Relaxed point defects in BaS4Cu4 (P-3m1)

Each is one defect in a periodic cell, named by the atoms that it adds and removes. Nearby atoms may have rearranged, and its site needn't be the most stable one. Unless it was free, the lattice is the bulk crystal's, which may come from another functional.

One Cu vacancy (Ba7Cu27S28), relaxed in r2SCAN:
62
Lattice="7.8142 6.7673 0 1.9535 -10.1509 0 -5.8606 -16.9182 -12.4031" pbc="T T T"
Ba -3.903 -20.331 -12.396
Ba 0 -20.302 -12.39
Ba 1.926 -16.907 -12.396
Ba 0.023 -13.516 -12.396
Ba -1.952 -23.716 -12.332
Ba -1.981 -16.904 -12.332
Ba 1.979 -10.134 -12.332
S -3.911 -18.106 -10.297
S 3.857 -18.013 -10.297
S 1.954 -14.662 -10.25
S -1.9 -14.636 -10.297
S -1.94 -21.441 -10.247
S -0.017 -18.052 -10.247
S 0.003 -11.261 -10.247
Cu -1.973 -19.183 -9.795
Cu 1.956 -19.152 -9.795
Cu -0.004 -15.788 -9.791
Cu 3.907 -15.795 -9.791
Cu -1.936 -12.419 -9.795
Cu 1.957 -12.405 -9.791
Cu -1.931 -14.651 -7.957
Cu 3.905 -11.304 -7.957
Cu 1.932 -7.881 -7.957
Cu -0.014 -18.042 -7.898
Cu 1.954 -14.662 -7.903
Cu 0.01 -11.268 -7.898
Cu 3.911 -4.526 -7.898
S -1.971 -16.91 -7.303
S 1.947 -16.92 -7.275
S 0.002 -13.528 -7.275
S 3.912 -13.539 -7.275
S -1.954 -10.151 -7.264
S 1.969 -10.14 -7.303
S 3.909 -6.786 -7.303
S 1.96 -10.148 -5.16
S 5.855 -10.147 -5.16
S 3.907 -6.774 -5.16
S 0 -13.532 -5.133
S -0.002 -6.768 -5.133
S 1.956 -3.385 -5.133
S 5.861 -3.384 -5.124
Cu -0.008 -15.792 -4.506
Cu 1.956 -12.399 -4.506
Cu 0.011 -9.027 -4.498
Cu 3.907 -9.023 -4.509
Cu 1.959 -5.645 -4.506
Cu 5.852 -5.647 -4.498
Cu 3.905 -2.244 -4.498
Cu 1.955 -7.905 -2.613
Cu 5.851 -7.891 -2.613
Cu 0 -4.512 -2.628
Cu 3.905 -4.516 -2.606
Cu 7.819 -4.511 -2.606
Cu 1.962 -1.122 -2.613
Cu 5.858 -1.124 -2.606
S 1.955 -5.654 -2.155
S 0.012 -2.247 -2.155
S 5.847 1.134 -2.155
S 3.907 -9.023 -2.148
S 5.857 -5.639 -2.142
S 3.909 -2.253 -2.142
S 7.816 -2.259 -2.142
